Relaxed point defects in Ni7PdSi8 (P-1)

Each is one defect in a periodic cell, named by the atoms that it adds and removes. Nearby atoms may have rearranged, and its site needn't be the most stable one. Unless it was free, the lattice is the bulk crystal's, which may come from another functional.

W in place of one Ni atom (Ni27Pd4Si32W), relaxed in r2SCAN:
64
Lattice="-4.1295 3.8364 6.7276 4.1574 -3.8354 6.72 7.0191 7.6162 -0.0012" pbc="T T T"
Si 3.633 4.863 0.837
Si 0.279 0.941 0.881
Ni 0.966 2.529 2.555
Si 3.239 2.802 2.566
Ni 2.253 4.938 2.627
Ni 4.47 6.44 2.559
Si 6.744 6.663 2.565
Ni 5.72 8.751 2.557
Ni 1.326 -1.173 4.178
Si 4.743 0.404 4.178
Si 0.303 0.985 4.244
Ni 2.549 1.213 4.207
Si 0.636 4.172 4.172
Si 8.31 4.167 4.169
Si 3.839 4.749 4.187
Ni 6.109 5.024 4.166
Si 4.154 8.06 4.178
Ni 4.836 2.646 4.313
Si 2.786 -0.443 5.811
Ni 6.42 1.12 5.761
Ni 8.627 2.612 5.842
Si 6.477 3.473 5.81
Ni 9.859 4.908 5.844
Ni 2.146 4.977 5.841
Si 2.083 7.22 5.795
Pd 5.135 -1.28 5.859
Ni 0.915 2.646 5.868
Si 3.174 2.882 5.876
Si -1.294 3.477 5.887
Pd 4.458 6.419 5.908
Si 6.823 6.614 5.887
Ni 5.712 8.82 5.867
Ni 1.319 -1.197 7.597
Si 0.196 1.028 7.569
Pd 2.531 1.139 7.571
W 4.991 2.612 7.573
Ni -2.806 2.696 7.578
Si 0.665 4.207 7.57
Si 8.372 4.155 7.564
Si 3.773 4.772 7.61
Ni -1.545 5.031 7.59
Ni 6.184 5.042 7.575
Ni 0.649 6.468 7.584
Si 4.246 8.058 7.634
Pd 1.885 8.847 7.56
Si 4.912 0.254 7.652
Ni 4.45 6.416 9.229
Si 6.719 6.621 9.232
Si 2.916 -0.467 9.299
Ni 0.915 2.646 9.271
Si 3.162 2.881 9.26
Si -1.28 3.476 9.254
Si 6.492 3.475 9.316
Ni 2.169 4.996 9.291
Si 2.213 7.219 9.308
Ni 5.712 8.812 9.271
Si 0.322 0.933 10.845
Ni 4.845 2.627 10.761
Ni 1.346 -1.152 10.9
Ni 2.599 1.176 10.89
Si 3.86 4.813 10.89
Ni 6.104 5.058 10.937
Si 3.367 2.814 12.537
Si 6.79 6.672 12.566

W in place of one Pd atom (Ni28Pd3Si32W), relaxed in r2SCAN:
64
Lattice="-4.1295 3.8364 6.7276 4.1574 -3.8354 6.72 7.0191 7.6162 -0.0012" pbc="T T T"
Si 3.686 4.852 0.844
Si 0.263 0.957 0.878
Ni 0.958 2.591 2.529
Si 3.212 2.806 2.499
Ni 2.182 4.984 2.548
Ni 5.71 8.777 2.549
Si 6.737 6.679 2.585
Ni 4.449 6.442 2.673
Si 4.768 0.404 4.145
Si 8.306 4.138 4.136
Si 3.794 4.715 4.119
Ni 6.129 4.962 4.112
Ni 1.357 -1.182 4.158
Si 0.335 1.001 4.195
Ni 2.58 1.216 4.177
Ni 4.825 2.641 4.174
Si 0.649 4.204 4.204
Si 4.124 8.069 4.243
Si 2.772 -0.417 5.821
Ni -1.235 1.181 5.846
Ni 6.355 1.203 5.84
Si 3.247 2.831 5.844
Si 2.242 7.218 5.837
Pd 5.119 -1.227 5.876
Ni 0.944 2.618 5.865
Ni 8.564 2.633 5.865
Si -1.286 3.452 5.876
Si 6.343 3.5 5.876
Ni 2.174 4.891 5.873
Ni 9.83 4.923 5.869
W 4.542 6.271 5.878
Si 6.894 6.587 5.88
Si 4.246 8.064 7.537
Ni 1.355 -1.196 7.603
Si 4.905 0.396 7.626
Si 0.226 1.004 7.577
Pd 2.573 1.207 7.594
Ni -2.822 2.708 7.573
Ni 4.851 2.66 7.582
Si 8.322 4.135 7.624
Si 0.665 4.19 7.563
Si 3.78 4.719 7.635
Ni -1.56 5.019 7.572
Ni 6.137 4.958 7.646
Ni 0.675 6.468 7.578
Pd 1.888 8.883 7.582
Ni 4.486 6.412 9.125
Si -1.255 3.454 9.23
Si 6.746 6.624 9.221
Si 2.913 -0.442 9.322
Ni 0.94 2.619 9.266
Si 3.233 2.873 9.314
Si 6.402 3.424 9.284
Ni 2.194 4.962 9.271
Si 2.275 7.197 9.263
Ni 5.716 8.796 9.26
Ni 1.311 -1.149 10.912
Si 0.303 0.956 10.878
Ni 2.598 1.194 10.91
Ni 4.85 2.665 10.923
Si 3.827 4.864 10.917
Ni 6.064 5.052 10.913
Si 3.332 2.821 12.604
Si 6.738 6.675 12.565

W in place of one Si atom (Ni28Pd4Si31W), relaxed in r2SCAN:
64
Lattice="-4.1295 3.8364 6.7276 4.1574 -3.8354 6.72 7.0191 7.6162 -0.0012" pbc="T T T"
Si 3.704 4.811 0.829
Si 0.229 0.959 0.9
Si 3.246 2.806 2.501
Ni 4.424 6.425 2.516
Ni 1 2.58 2.555
Ni 2.205 4.971 2.556
Si 6.729 6.643 2.593
Ni 5.802 8.727 2.682
Ni 1.373 -1.219 4.112
Ni 6.103 4.974 4.12
Si 4.115 8.027 4.141
Si 4.754 0.411 4.162
Ni 2.592 1.247 4.181
Ni 4.844 2.658 4.182
Si 8.289 4.137 4.169
Si 0.68 4.21 4.215
Si 3.832 4.759 4.159
Si 0.36 0.897 4.267
Ni 5.658 8.854 5.722
Si 2.772 -0.424 5.799
Ni 6.358 1.192 5.843
Ni 0.934 2.641 5.848
Si 3.228 2.848 5.83
Si 2.165 7.232 5.795
Pd 5.1 -1.24 5.888
Ni 8.577 2.601 5.86
Si -1.307 3.468 5.853
Si 6.363 3.496 5.865
Ni 9.786 4.911 5.861
Ni 2.196 4.968 5.857
Pd 4.536 6.392 5.893
W 7.17 6.664 6.217
Si 0.074 1.165 7.533
Pd 1.934 8.858 7.548
Si 4.894 0.388 7.632
Pd 2.51 1.176 7.561
Ni 4.809 2.64 7.564
Ni -2.821 2.712 7.55
Si 0.652 4.187 7.553
Si 8.27 4.17 7.57
Si 3.731 4.723 7.594
Ni 5.988 4.91 7.601
Ni -1.574 5.017 7.562
Ni 0.687 6.454 7.567
Si 4.304 8.062 7.578
Ni 1.655 -1.297 7.953
Si 6.727 6.644 9.089
Si 6.367 3.4 9.247
Si -1.276 3.478 9.236
Ni 4.474 6.403 9.198
Ni 0.91 2.622 9.263
Si 3.196 2.843 9.286
Ni 2.182 4.955 9.259
Si 2.27 7.193 9.261
Ni 5.699 8.809 9.29
Si 3.041 -0.402 9.41
Ni 1.295 -1.146 10.81
Si 0.292 0.943 10.868
Ni 2.59 1.217 10.929
Ni 4.832 2.644 10.89
Si 3.822 4.825 10.91
Ni 6.079 5.026 10.876
Si 6.753 6.672 12.523
Si 3.324 2.834 12.599
